Relaxed structures from a DFT study of these cases:
- atomic P on the Si-terminated C54-TiSi2(111) surface; axes a < b < c, 1.5 P atoms/nm²
- subsurface interstitial P under the Si-terminated C54-TiSi2(111) surface; axes a < b < c, 1.5 P atoms/nm²
- inward diffusion of P at the Si-terminated C54-TiSi2(111) surface; axes a < b < c, 1.5 P atoms/nm²
- outward diffusion of P at the Si-terminated C54-TiSi2(111) surface; axes a < b < c, 1.5 P atoms/nm²
- the transition state for diffusion of P into the Si-terminated C54-TiSi2(111) surface; axes a < b < c, 1.5 P atoms/nm²

They can include metastable forms, forms that only their symmetry keeps from distorting, and reference structures, such as a clean host or a free molecule. Many lattices were held, and may come from another functional. Learned potentials proposed many of the starting structures, and made any amorphous part.

A slab (1 P, 36 Si and 18 Ti atoms), relaxed in rev-vdW-DF2 with the first 15 atoms held:
55
Lattice="7.6399 0 0 -3.5942 8.9087 0 0 0 24.4" pbc="T T F"
Si 1.923 2.756 5.5
Si -1.822 5.725 5.5
Si 2.073 8.695 5.5
Si 4.988 2.775 6.434
Si 1.243 5.744 6.434
Si -2.502 8.714 6.434
Ti 3.425 0.784 6.756
Ti -0.319 3.754 6.756
Ti 3.576 6.724 6.756
Ti 6.49 0.804 7.689
Ti 2.746 3.773 7.689
Ti -0.999 6.743 7.689
Si 1.183 1.783 8.011
Si 5.079 4.752 8.011
Si 1.334 7.722 8.011
Si 4.258 1.827 8.931
Si 0.516 4.792 8.927
Si 4.41 7.771 8.926
Si -1.104 2.856 9.216
Si 2.791 5.828 9.208
Si -0.952 8.8 9.211
Si 1.949 2.858 10.139
Si -1.799 5.823 10.141
Si 2.09 8.805 10.148
Ti 0.387 0.866 10.511
Ti 4.292 3.83 10.51
Ti 0.539 6.803 10.502
Ti 3.436 0.913 11.421
Ti -0.308 3.869 11.421
Ti 3.585 6.853 11.412
Si 2.039 4.815 11.709
Si -1.711 7.783 11.71
Si 5.781 1.852 11.756
Si 1.241 1.919 12.704
Si 5.136 4.88 12.705
Si 1.389 7.85 12.699
Si 3.534 2.935 13.005
Si -0.248 5.915 12.95
Si 3.653 8.868 13
Si 2.848 5.942 13.732
Si -0.915 8.877 13.745
Si -1.026 2.939 13.855
Ti 1.281 3.993 14.267
Ti -2.473 6.902 14.349
Ti 4.997 0.948 14.426
Ti 0.471 0.987 15.138
Ti 0.613 6.911 15.103
Ti 4.374 3.966 15.197
Si 2.661 2.154 15.43
Si -0.945 4.953 15.438
Si 2.918 8.029 15.512
Si 2.748 5.688 16.088
Si -0.954 8.667 16.105
Si 6.473 2.605 16.295
P 4.385 1.965 16.884

A slab (1 P, 36 Si and 18 Ti atoms), relaxed in rev-vdW-DF2 with the first 15 atoms held:
55
Lattice="7.6399 0 0 -3.5942 8.9087 0 0 0 24.4" pbc="T T F"
Si 1.923 2.756 5.5
Si -1.822 5.725 5.5
Si 2.073 8.695 5.5
Si 4.988 2.775 6.434
Si 1.243 5.744 6.434
Si -2.502 8.714 6.434
Ti 3.425 0.784 6.756
Ti -0.319 3.754 6.756
Ti 3.576 6.724 6.756
Ti 6.49 0.804 7.689
Ti 2.746 3.773 7.689
Ti -0.999 6.743 7.689
Si 1.183 1.783 8.011
Si 5.079 4.752 8.011
Si 1.334 7.722 8.011
Si 4.259 1.827 8.93
Si 0.514 4.791 8.931
Si 4.407 7.772 8.925
Si -1.108 2.856 9.224
Si 2.787 5.83 9.21
Si -0.956 8.799 9.21
Si 1.947 2.857 10.141
Si -1.799 5.824 10.141
Si 2.089 8.812 10.146
Ti 0.386 0.868 10.505
Ti 4.285 3.831 10.511
Ti 0.534 6.801 10.499
Ti 3.438 0.912 11.415
Ti -0.306 3.871 11.431
Ti 3.589 6.849 11.411
Si 2.037 4.813 11.713
Si -1.709 7.787 11.713
Si 5.793 1.854 11.779
Si 1.227 1.922 12.709
Si 5.132 4.885 12.691
Si 1.387 7.853 12.674
Si 3.516 2.933 12.991
Si -0.227 5.912 12.966
Si 3.651 8.878 12.974
Si 2.856 5.906 13.736
Si -0.896 8.879 13.749
Si -1.065 3.003 13.894
Ti 5.017 0.941 14.324
Ti -2.476 6.916 14.308
Ti 1.293 3.943 14.355
Ti 0.477 0.969 15.13
Ti 0.618 6.947 15.107
Ti 4.368 3.955 15.186
Si 2.788 2.034 15.451
Si 2.932 7.998 15.48
Si -0.953 5.059 15.589
Si 2.731 5.675 16.077
Si -1.031 8.599 16.11
Si 6.466 2.403 16.283
P 5.599 4.112 17.37

A slab (1 P, 36 Si and 18 Ti atoms), relaxed in rev-vdW-DF2 with the first 15 atoms held:
55
Lattice="7.6399 0 0 -3.5942 8.9087 0 0 0 24.4" pbc="T T F"
Si 1.923 2.756 5.5
Si -1.822 5.725 5.5
Si 2.073 8.695 5.5
Si 4.988 2.775 6.434
Si 1.243 5.744 6.434
Si -2.502 8.714 6.434
Ti 3.425 0.784 6.756
Ti -0.319 3.754 6.756
Ti 3.576 6.724 6.756
Ti 6.49 0.804 7.689
Ti 2.746 3.773 7.689
Ti -0.999 6.743 7.689
Si 1.183 1.783 8.011
Si 5.079 4.752 8.011
Si 1.334 7.722 8.011
Si 4.261 1.83 8.926
Si 0.514 4.803 8.929
Si 4.408 7.765 8.926
Si -1.102 2.861 9.213
Si 2.793 5.826 9.214
Si -0.952 8.8 9.209
Si 1.95 2.855 10.138
Si -1.8 5.831 10.144
Si 2.101 8.791 10.136
Ti 0.391 0.862 10.504
Ti 4.287 3.834 10.511
Ti 0.541 6.808 10.512
Ti 3.439 0.9 11.414
Ti -0.301 3.877 11.425
Ti 3.585 6.849 11.422
Si 5.781 1.843 11.699
Si 2.049 4.803 11.722
Si -1.706 7.787 11.726
Si 1.245 1.923 12.688
Si 5.144 4.888 12.715
Si 1.406 7.857 12.699
Si 3.54 2.932 12.964
Si -0.227 5.936 12.976
Si 3.678 8.877 12.987
Si -1.023 2.887 13.733
Si 2.865 5.925 13.745
Si -0.901 8.886 13.786
Ti 1.298 3.959 14.324
Ti 5.025 0.95 14.357
Ti -2.456 6.916 14.426
Ti 0.488 1.04 15.116
Ti 4.389 3.955 15.127
Ti 0.645 6.945 15.151
Si 2.79 2.109 15.418
Si -0.898 4.955 15.384
Si 2.955 8.046 15.514
Si 6.463 2.656 16.121
Si 2.802 5.701 16.097
Si -1.02 8.709 16.149
P -1.315 6.6 16.873

A slab (1 P, 36 Si and 18 Ti atoms), relaxed in rev-vdW-DF2 with the first 15 atoms held:
55
Lattice="7.6399 0 0 -3.5942 8.9087 0 0 0 24.4" pbc="T T F"
Si 1.923 2.756 5.5
Si -1.822 5.725 5.5
Si 2.073 8.695 5.5
Si 4.988 2.775 6.434
Si 1.243 5.744 6.434
Si -2.502 8.714 6.434
Ti 3.425 0.784 6.756
Ti -0.319 3.754 6.756
Ti 3.576 6.724 6.756
Ti 6.49 0.804 7.689
Ti 2.746 3.773 7.689
Ti -0.999 6.743 7.689
Si 1.183 1.783 8.011
Si 5.079 4.752 8.011
Si 1.334 7.722 8.011
Si 4.273 1.832 8.925
Si 0.52 4.817 8.915
Si 4.42 7.766 8.915
Si -1.101 2.871 9.215
Si 2.811 5.854 9.191
Si -0.946 8.802 9.21
Si 1.964 2.831 10.123
Si -1.806 5.837 10.137
Si 2.091 8.786 10.144
Ti 0.373 0.844 10.47
Ti 4.292 3.831 10.536
Ti 0.535 6.81 10.545
Ti 3.477 0.917 11.411
Ti -0.298 3.922 11.44
Si 2.07 4.86 11.531
Ti 3.583 6.836 11.471
Si 5.83 1.829 11.718
Si -1.695 7.781 11.738
Si 1.356 1.601 12.608
Si 5.143 4.936 12.748
Si 1.435 7.861 12.753
Si 3.694 2.902 13.006
Si -0.308 6.1 13.002
Si 3.654 8.86 13.044
P 1.07 3.618 13.489
Si 2.76 0.018 13.816
Si -1.205 3.023 13.752
Si 2.78 5.839 13.883
Ti 5.085 1.016 14.404
Ti -2.448 6.961 14.412
Ti 0.614 1.215 15.088
Ti 4.478 4.065 15.184
Ti 0.759 7.064 15.212
Si 3.083 8.27 15.619
Si 2.973 2.129 15.671
Si -0.929 5.293 15.72
Ti 1.439 4.177 15.757
Si -1.017 2.934 16.164
Si 3.132 6.03 16.234
Si -0.94 8.706 16.18

A slab (1 P, 36 Si and 18 Ti atoms), relaxed in rev-vdW-DF2 with the first 15 atoms held:
55
Lattice="7.6399 0 0 -3.5942 8.9087 0 0 0 24.4" pbc="T T F"
Si 1.923 2.756 5.5
Si -1.822 5.725 5.5
Si 2.073 8.695 5.5
Si 4.988 2.775 6.434
Si 1.243 5.744 6.434
Si -2.502 8.714 6.434
Ti 3.425 0.784 6.756
Ti -0.319 3.754 6.756
Ti 3.576 6.724 6.756
Ti 6.49 0.804 7.689
Ti 2.746 3.773 7.689
Ti -0.999 6.743 7.689
Si 1.183 1.783 8.011
Si 5.079 4.752 8.011
Si 1.334 7.722 8.011
Si 4.281 1.833 8.926
Si 0.518 4.808 8.909
Si 4.416 7.776 8.92
Si -1.087 2.864 9.236
Si 2.808 5.86 9.165
Si -0.946 8.809 9.196
Si 1.971 2.812 10.141
Si -1.804 5.81 10.141
Si 2.088 8.802 10.156
Ti 0.372 0.863 10.497
Ti 4.297 3.816 10.536
Ti 0.526 6.816 10.498
Ti 3.435 0.919 11.423
Ti 3.597 6.819 11.417
Ti -0.266 3.901 11.494
Si 2.081 4.856 11.487
Si -1.767 7.875 11.625
Si 5.797 1.826 11.77
Si 1.222 1.832 12.732
Si 1.439 7.843 12.701
Si 5.152 4.812 12.764
Si -0.45 6.202 12.845
Si 3.676 8.834 12.985
Si 3.62 2.852 13.053
P 0.917 4.552 13.658
Si -0.873 2.848 13.823
Si 2.882 5.859 13.784
Si -0.905 8.901 13.763
Ti 5.061 0.942 14.396
Ti -2.442 6.84 14.419
Ti 0.709 6.791 15.083
Ti 0.548 0.976 15.152
Ti 4.423 3.938 15.188
Si 2.971 8.057 15.543
Si 2.89 1.98 15.588
Si -1.024 5.092 15.824
Ti 1.293 3.903 15.887
Si -0.853 8.541 16.108
Si 6.52 2.685 16.181
Si 2.994 5.816 16.202

A slab (1 P, 36 Si and 18 Ti atoms), relaxed in rev-vdW-DF2 with the first 15 atoms held:
55
Lattice="7.6399 0 0 -3.5942 8.9087 0 0 0 24.4" pbc="T T F"
Si 1.923 2.756 5.5
Si -1.822 5.725 5.5
Si 2.073 8.695 5.5
Si 4.988 2.775 6.434
Si 1.243 5.744 6.434
Si -2.502 8.714 6.434
Ti 3.425 0.784 6.756
Ti -0.319 3.754 6.756
Ti 3.576 6.724 6.756
Ti 6.49 0.804 7.689
Ti 2.746 3.773 7.689
Ti -0.999 6.743 7.689
Si 1.183 1.783 8.011
Si 5.079 4.752 8.011
Si 1.334 7.722 8.011
Si 4.261 1.832 8.924
Si 0.52 4.797 8.93
Si 4.412 7.766 8.928
Si -1.09 2.876 9.184
Si 2.794 5.823 9.216
Si -0.945 8.795 9.214
Si 1.942 2.875 10.149
Si -1.807 5.828 10.143
Si 2.113 8.79 10.156
Ti 0.415 0.861 10.528
Ti 4.289 3.834 10.544
Ti 0.541 6.789 10.518
Ti 3.431 0.92 11.405
Ti -0.314 3.903 11.41
Ti 3.585 6.844 11.41
Si 5.821 1.901 11.587
Si -1.646 7.729 11.724
Si 2.049 4.81 11.785
Si 1.26 1.962 12.71
Si 5.124 4.911 12.74
Si 1.344 7.808 12.722
Si 4.008 8.782 12.923
Si 3.453 3.013 12.993
Si -0.234 5.893 13.027
Si 2.867 0.002 13.76
P 5.781 0.943 13.84
Si -1.05 3.14 13.81
Si 2.822 6.045 13.8
Ti 1.305 3.961 14.407
Ti -2.441 6.965 14.404
Ti 0.42 1.031 15.123
Ti 4.432 3.974 15.194
Ti 0.687 7.039 15.163
Si 2.739 2.168 15.625
Si -0.919 5.22 15.632
Si 3.026 7.969 15.82
Ti 5.003 1.008 16.061
Si 2.802 5.62 16.144
Si -1.013 8.733 16.126
Si -0.923 2.956 16.233

A slab (1 P, 36 Si and 18 Ti atoms), relaxed in rev-vdW-DF2 with the first 15 atoms held:
55
Lattice="7.6399 0 0 -3.5942 8.9087 0 0 0 24.4" pbc="T T F"
Si 1.923 2.756 5.5
Si -1.822 5.725 5.5
Si 2.073 8.695 5.5
Si 4.988 2.775 6.434
Si 1.243 5.744 6.434
Si -2.502 8.714 6.434
Ti 3.425 0.784 6.756
Ti -0.319 3.754 6.756
Ti 3.576 6.724 6.756
Ti 6.49 0.804 7.689
Ti 2.746 3.773 7.689
Ti -0.999 6.743 7.689
Si 1.183 1.783 8.011
Si 5.079 4.752 8.011
Si 1.334 7.722 8.011
Si 4.263 1.828 8.93
Si 0.509 4.796 8.927
Si 4.409 7.774 8.927
Si -1.111 2.855 9.21
Si 2.785 5.834 9.198
Si -0.945 8.801 9.224
Si 1.951 2.871 10.104
Si -1.795 5.833 10.133
Si 2.1 8.801 10.157
Ti 0.394 0.862 10.52
Ti 4.284 3.84 10.507
Ti 0.543 6.8 10.516
Ti -0.317 3.887 11.396
Ti 3.576 6.84 11.401
Ti 3.444 0.914 11.461
Si 2.027 4.823 11.707
Si -1.712 7.789 11.729
Si 5.818 1.836 11.753
Si 1.327 2.054 12.533
Si 5.068 5.002 12.643
Si 1.415 7.833 12.725
Si -0.21 5.9 13.002
Si 3.566 2.926 13.056
Si 3.69 8.767 13.07
Si -1.236 3.304 13.763
Si 2.833 5.913 13.757
Si -0.763 8.802 13.778
Ti 5.125 1.035 14.379
Ti 1.256 3.903 14.363
Ti -2.419 6.913 14.419
P 0.093 1.651 14.556
Ti 0.745 6.924 15.139
Ti 4.42 4.028 15.172
Si 3.142 8.157 15.513
Si -0.881 5.023 15.584
Si 2.879 2.155 15.769
Si 2.865 5.778 16.131
Si -0.725 8.691 16.169
Si 6.293 2.729 16.506
Ti 0.66 1.056 16.661

A slab (1 P, 36 Si and 18 Ti atoms), relaxed in rev-vdW-DF2 with the first 15 atoms held:
55
Lattice="7.6399 0 0 -3.5942 8.9087 0 0 0 24.4" pbc="T T F"
Si 1.923 2.756 5.5
Si -1.822 5.725 5.5
Si 2.073 8.695 5.5
Si 4.988 2.775 6.434
Si 1.243 5.744 6.434
Si -2.502 8.714 6.434
Ti 3.425 0.784 6.756
Ti -0.319 3.754 6.756
Ti 3.576 6.724 6.756
Ti 6.49 0.804 7.689
Ti 2.746 3.773 7.689
Ti -0.999 6.743 7.689
Si 1.183 1.783 8.011
Si 5.079 4.752 8.011
Si 1.334 7.722 8.011
Si 4.258 1.828 8.928
Si 0.518 4.8 8.925
Si 4.413 7.769 8.928
Si -1.105 2.86 9.21
Si 2.792 5.835 9.209
Si -0.946 8.798 9.213
Si 1.95 2.855 10.149
Si -1.791 5.828 10.137
Si 2.091 8.791 10.146
Ti 0.383 0.866 10.508
Ti 4.282 3.838 10.499
Ti 0.542 6.796 10.523
Ti 3.433 0.915 11.427
Ti -0.298 3.866 11.419
Ti 3.591 6.849 11.416
Si 5.774 1.844 11.722
Si 2.037 4.817 11.726
Si -1.704 7.787 11.696
Si 1.238 1.918 12.703
Si 5.138 4.883 12.686
Si 1.352 7.864 12.712
Si 3.526 2.942 13.019
Si -0.237 5.879 13.029
Si 3.645 8.896 12.993
Si -1.083 2.969 13.73
Si 2.855 5.914 13.766
Si -0.913 8.892 13.764
Ti -2.49 6.937 14.223
Ti 1.263 3.942 14.296
Ti 5.034 0.958 14.376
Ti 0.508 0.992 15.178
Ti 4.487 4.08 15.165
Ti 0.541 6.891 15.197
Si 2.808 2.24 15.489
Si 2.913 7.962 15.497
Si -1.007 2.88 16.012
Si 2.595 5.562 16.123
Si 2.867 0.018 16.198
P -1.516 5.815 16.174
Si -2.712 7.703 16.881

A slab (1 P, 36 Si and 18 Ti atoms), relaxed in rev-vdW-DF2 with the first 15 atoms held:
55
Lattice="7.6399 0 0 -3.5942 8.9087 0 0 0 24.4" pbc="T T F"
Si 1.923 2.756 5.5
Si -1.822 5.725 5.5
Si 2.073 8.695 5.5
Si 4.988 2.775 6.434
Si 1.243 5.744 6.434
Si -2.502 8.714 6.434
Ti 3.425 0.784 6.756
Ti -0.319 3.754 6.756
Ti 3.576 6.724 6.756
Ti 6.49 0.804 7.689
Ti 2.746 3.773 7.689
Ti -0.999 6.743 7.689
Si 1.183 1.783 8.011
Si 5.079 4.752 8.011
Si 1.334 7.722 8.011
Si 4.318 1.828 8.9
Si 0.447 4.843 8.881
Si 4.474 7.841 8.907
Si 2.911 5.985 9.047
Si -0.891 8.781 9.233
Si -1.056 2.859 9.255
Si 2.078 2.559 10.096
Si 2.101 8.796 10.146
Si -1.833 5.823 10.161
Ti 4.323 3.78 10.529
Ti 0.353 0.853 10.563
Ti 0.526 6.803 10.592
Si 2.053 4.717 10.797
Ti 3.451 0.899 11.471
Ti -0.3 3.913 11.507
Ti 3.519 6.783 11.455
Si -1.787 7.863 11.719
Si 5.796 1.834 11.792
Si 1.408 8.1 12.706
Si 1.181 1.931 12.763
Si 4.948 4.768 12.816
P 1.433 5.63 12.781
Si -0.742 6.07 12.927
Si 3.445 2.844 13.147
Si 3.692 8.829 13.067
Si 2.681 0.069 13.805
Si -1.096 2.975 13.858
Si 3.078 5.896 14.255
Ti 5.02 0.975 14.497
Ti 1.254 3.862 14.525
Ti -2.42 6.998 14.451
Ti 0.626 6.867 15.082
Ti 0.463 0.96 15.216
Ti 4.313 3.947 15.305
Si -0.989 5.007 15.567
Si 2.925 7.923 15.62
Si 2.77 2.044 15.695
Si 6.509 2.667 16.215
Si -0.894 8.612 16.15
Si 2.458 5.493 16.493

A slab (1 P, 36 Si and 18 Ti atoms), relaxed in rev-vdW-DF2 with the first 15 atoms held:
55
Lattice="7.6399 0 0 -3.5942 8.9087 0 0 0 24.4" pbc="T T F"
Si 1.923 2.756 5.5
Si -1.822 5.725 5.5
Si 2.073 8.695 5.5
Si 4.988 2.775 6.434
Si 1.243 5.744 6.434
Si -2.502 8.714 6.434
Ti 3.425 0.784 6.756
Ti -0.319 3.754 6.756
Ti 3.576 6.724 6.756
Ti 6.49 0.804 7.689
Ti 2.746 3.773 7.689
Ti -0.999 6.743 7.689
Si 1.183 1.783 8.011
Si 5.079 4.752 8.011
Si 1.334 7.722 8.011
Si 4.259 1.833 8.925
Si 0.515 4.799 8.927
Si 4.414 7.767 8.927
Si -1.104 2.861 9.208
Si 2.792 5.829 9.212
Si -0.947 8.806 9.214
Si 1.951 2.856 10.138
Si -1.8 5.825 10.141
Si 2.098 8.791 10.132
Ti 0.391 0.866 10.506
Ti 4.281 3.836 10.51
Ti 0.536 6.806 10.504
Ti -0.307 3.87 11.422
Ti 3.593 6.848 11.422
Ti 3.43 0.896 11.45
Si 5.766 1.842 11.695
Si 2.042 4.805 11.72
Si -1.699 7.776 11.71
Si 1.233 1.947 12.682
Si 5.143 4.881 12.718
Si 1.426 7.833 12.676
Si 3.644 8.906 12.948
Si 3.516 2.959 12.981
Si -0.234 5.912 12.97
Si -1.07 2.913 13.727
Si 2.859 5.92 13.755
P -0.941 8.883 13.843
Ti 4.957 0.945 14.321
Ti 1.278 3.946 14.328
Ti -2.458 6.969 14.316
Ti 0.529 1.017 15.077
Ti 4.399 3.996 15.144
Ti 0.63 7.001 15.108
Si 2.951 8.071 15.449
Si 2.777 2.193 15.542
Si -0.883 5.048 15.481
Si 6.523 2.691 16.09
Si 2.791 5.734 16.113
Si -0.847 8.794 16.231
Si -1.628 6.688 16.997

A slab (1 P, 36 Si and 18 Ti atoms), relaxed in rev-vdW-DF2 with the first 15 atoms held:
55
Lattice="7.6399 0 0 -3.5942 8.9087 0 0 0 24.4" pbc="T T F"
Si 1.923 2.756 5.5
Si -1.822 5.725 5.5
Si 2.073 8.695 5.5
Si 4.988 2.775 6.434
Si 1.243 5.744 6.434
Si -2.502 8.714 6.434
Ti 3.425 0.784 6.756
Ti -0.319 3.754 6.756
Ti 3.576 6.724 6.756
Ti 6.49 0.804 7.689
Ti 2.746 3.773 7.689
Ti -0.999 6.743 7.689
Si 1.183 1.783 8.011
Si 5.079 4.752 8.011
Si 1.334 7.722 8.011
Si 4.282 1.822 8.916
Si 0.538 4.815 8.942
Si 4.433 7.808 8.942
Si -1.094 2.88 9.229
Si 2.805 5.854 9.238
Si -0.926 8.815 9.244
Si -1.854 5.834 9.929
Si 1.965 2.864 10.142
Si 2.117 8.813 10.157
Ti 0.381 0.924 10.517
Ti 4.284 3.793 10.502
Ti 0.56 6.806 10.611
Ti 3.528 0.987 11.43
Ti -0.3 3.967 11.471
Ti 3.694 6.861 11.479
Si 2.158 4.792 11.706
Si 5.854 1.877 11.779
Si -1.836 8.354 11.966
P -1.412 6.207 12.108
Si 1.173 2.015 12.724
Si 4.944 4.554 12.835
Si 1.445 8.01 12.752
Si 7.246 0.018 13.101
Si 3.424 2.739 13.222
Si 0.463 5.864 13.235
Si -0.982 3.066 13.856
Si 2.976 5.92 13.88
Si 2.902 0.066 13.978
Ti -2.354 6.966 14.33
Ti 5.174 1.052 14.483
Ti 1.378 3.92 14.53
Ti 0.565 1.063 15.208
Ti 4.445 4.006 15.223
Ti 0.731 7.081 15.335
Si -0.873 5.161 15.617
Si 3.082 8.055 15.61
Si 2.896 2.091 15.715
Si -0.976 2.817 16.212
Si 2.859 5.714 16.26
Si -1.049 8.626 16.315

A slab (1 P, 36 Si and 18 Ti atoms), relaxed in rev-vdW-DF2 with the first 15 atoms held:
55
Lattice="7.6399 0 0 -3.5942 8.9087 0 0 0 24.4" pbc="T T F"
Si 1.923 2.756 5.5
Si -1.822 5.725 5.5
Si 2.073 8.695 5.5
Si 4.988 2.775 6.434
Si 1.243 5.744 6.434
Si -2.502 8.714 6.434
Ti 3.425 0.784 6.756
Ti -0.319 3.754 6.756
Ti 3.576 6.724 6.756
Ti 6.49 0.804 7.689
Ti 2.746 3.773 7.689
Ti -0.999 6.743 7.689
Si 1.183 1.783 8.011
Si 5.079 4.752 8.011
Si 1.334 7.722 8.011
Si 4.264 1.836 8.938
Si 0.514 4.798 8.927
Si 4.411 7.766 8.926
Si -1.103 2.863 9.215
Si 2.788 5.83 9.215
Si -0.952 8.799 9.209
Si 1.955 2.852 10.137
Si -1.798 5.862 10.111
Si 2.104 8.786 10.134
Ti 0.395 0.863 10.491
Ti 4.298 3.852 10.547
Ti 0.535 6.801 10.506
Ti 3.445 0.9 11.411
Ti -0.336 3.891 11.434
Ti 3.611 6.801 11.437
Si 5.797 1.816 11.704
Si 2.024 4.783 11.714
Si -1.697 7.814 11.739
Si 1.222 1.903 12.687
P 5.143 4.819 12.733
Si 1.365 7.869 12.68
Si 3.656 8.875 12.935
Si 3.472 2.894 12.985
Si -0.242 5.922 12.995
Si -1.032 2.939 13.73
Si 2.724 5.949 13.747
Si -0.887 8.843 13.908
Ti -2.549 6.857 14.206
Ti 5.034 0.994 14.259
Ti 1.293 3.908 14.369
Ti 0.471 0.974 15.097
Ti 4.374 3.935 15.112
Ti 0.594 6.941 15.185
Si 2.802 1.923 15.416
Si 2.907 8 15.385
Si -0.895 4.941 15.628
Si 6.421 2.563 16.066
Si 2.762 5.653 16.138
Si -1.39 8.24 16.277
Si 5.109 6.108 16.872

A slab (1 P, 36 Si and 18 Ti atoms), relaxed in rev-vdW-DF2 with the first 15 atoms held:
55
Lattice="7.6399 0 0 -3.5942 8.9087 0 0 0 24.4" pbc="T T F"
Si 1.923 2.756 5.5
Si -1.822 5.725 5.5
Si 2.073 8.695 5.5
Si 4.988 2.775 6.434
Si 1.243 5.744 6.434
Si -2.502 8.714 6.434
Ti 3.425 0.784 6.756
Ti -0.319 3.754 6.756
Ti 3.576 6.724 6.756
Ti 6.49 0.804 7.689
Ti 2.746 3.773 7.689
Ti -0.999 6.743 7.689
Si 1.183 1.783 8.011
Si 5.079 4.752 8.011
Si 1.334 7.722 8.011
Si 4.257 1.833 8.93
Si 0.516 4.795 8.928
Si 4.408 7.764 8.929
Si -1.104 2.862 9.209
Si 2.793 5.823 9.218
Si -0.955 8.801 9.208
Si -1.793 5.817 10.136
Si 2.101 8.791 10.142
Si 1.939 2.872 10.153
Ti 0.388 0.862 10.505
Ti 4.286 3.836 10.517
Ti 0.545 6.804 10.503
Ti 3.445 0.909 11.421
Ti -0.305 3.87 11.416
Ti 3.589 6.844 11.419
Si 5.785 1.836 11.711
Si -1.712 7.781 11.689
Si 2.045 4.833 11.755
Si 1.244 1.896 12.695
Si 5.128 4.903 12.703
Si 1.403 7.864 12.702
Si 3.525 2.959 12.978
Si -0.221 5.914 12.953
Si 3.672 8.866 12.993
Si -1.07 2.94 13.744
Si -0.878 8.854 13.675
Si 2.867 5.901 13.902
Ti 1.244 3.918 14.298
Ti -2.444 6.945 14.319
Ti 5.026 0.963 14.406
Ti 0.504 1.002 15.146
Ti 0.631 6.951 15.104
Ti 4.315 3.938 15.192
Si -0.977 5.034 15.379
Si 2.961 7.917 15.44
P 2.685 2.183 15.73
Si -0.947 8.679 16.03
Si 6.482 2.695 16.156
Si 2.441 5.393 16.293
Si 1.094 3.278 17.012

A slab (1 P, 36 Si and 18 Ti atoms), relaxed in rev-vdW-DF2 with the first 15 atoms held:
55
Lattice="7.6399 0 0 -3.5942 8.9087 0 0 0 24.4" pbc="T T F"
Si 1.923 2.756 5.5
Si -1.822 5.725 5.5
Si 2.073 8.695 5.5
Si 4.988 2.775 6.434
Si 1.243 5.744 6.434
Si -2.502 8.714 6.434
Ti 3.425 0.784 6.756
Ti -0.319 3.754 6.756
Ti 3.576 6.724 6.756
Ti 6.49 0.804 7.689
Ti 2.746 3.773 7.689
Ti -0.999 6.743 7.689
Si 1.183 1.783 8.011
Si 5.079 4.752 8.011
Si 1.334 7.722 8.011
Si 4.259 1.824 8.93
Si 0.51 4.804 8.924
Si 4.409 7.764 8.931
Si -1.107 2.861 9.213
Si 2.788 5.827 9.214
Si -0.957 8.792 9.224
Si 1.947 2.853 10.138
Si -1.806 5.839 10.148
Si 2.098 8.792 10.143
Ti 0.388 0.862 10.509
Ti 4.281 3.834 10.501
Ti 0.534 6.807 10.508
Ti 3.445 0.893 11.428
Ti -0.308 3.878 11.417
Ti 3.583 6.849 11.418
Si 5.783 1.843 11.711
Si 2.033 4.813 11.71
Si -1.704 7.788 11.765
Si 1.237 1.917 12.678
Si 5.126 4.894 12.681
Si 1.386 7.863 12.717
Si 3.524 2.959 12.934
Si -0.245 5.9 12.992
Si 3.666 8.877 12.995
Si 2.829 5.906 13.746
Si -1.056 2.937 13.751
Si -0.921 8.904 13.846
Ti 1.277 3.925 14.328
Ti -2.482 6.884 14.336
Ti 4.998 0.981 14.372
Ti 0.536 1.012 15.13
Ti 4.346 3.926 15.126
Ti 0.636 6.926 15.129
Si -0.966 5.047 15.515
Si 2.961 8.03 15.479
P 2.75 2.16 15.605
Si -1.078 2.713 16.103
Si 2.792 5.696 16.11
Si -1.038 8.384 16.267
Si 1.735 1.306 17.508

A slab (1 P, 36 Si and 18 Ti atoms), relaxed in rev-vdW-DF2 with the first 15 atoms held:
55
Lattice="7.6399 0 0 -3.5942 8.9087 0 0 0 24.4" pbc="T T F"
Si 1.923 2.756 5.5
Si -1.822 5.725 5.5
Si 2.073 8.695 5.5
Si 4.988 2.775 6.434
Si 1.243 5.744 6.434
Si -2.502 8.714 6.434
Ti 3.425 0.784 6.756
Ti -0.319 3.754 6.756
Ti 3.576 6.724 6.756
Ti 6.49 0.804 7.689
Ti 2.746 3.773 7.689
Ti -0.999 6.743 7.689
Si 1.183 1.783 8.011
Si 5.079 4.752 8.011
Si 1.334 7.722 8.011
Si 4.271 1.831 8.925
Si 0.528 4.803 8.928
Si 4.412 7.781 8.915
Si -1.095 2.866 9.218
Si 2.807 5.833 9.233
Si -0.939 8.826 9.165
Si 1.939 2.866 10.142
Si -1.792 5.805 10.113
Si 2.09 8.789 10.141
Ti 0.381 0.878 10.512
Ti 4.283 3.819 10.504
Ti 0.544 6.776 10.55
Ti 3.439 0.914 11.401
Ti -0.304 3.908 11.446
Ti 3.636 6.845 11.477
Si -1.669 7.853 11.514
Si 5.773 1.856 11.723
Si 2.095 4.777 11.741
Si 1.232 1.918 12.72
Si 5.1 4.749 12.712
Si 1.421 7.833 12.716
Si 7.163 0.106 12.917
P -0.109 5.874 12.911
Si 3.493 2.888 13.014
Si -2.458 7.041 13.715
Si 2.676 0.06 13.768
Si -1.093 2.978 13.804
Si 2.884 5.918 13.809
Ti 1.241 3.985 14.328
Ti 5.025 0.919 14.379
Ti 0.543 6.875 15.063
Ti 0.494 0.89 15.165
Ti 4.371 4.002 15.152
Si 2.76 2.158 15.576
Si -0.949 4.945 15.727
Si 2.801 8.036 15.725
Si 6.512 2.578 16.142
Si 2.646 5.673 16.182
Ti -2.558 6.859 16.153
Si -0.815 8.788 16.189
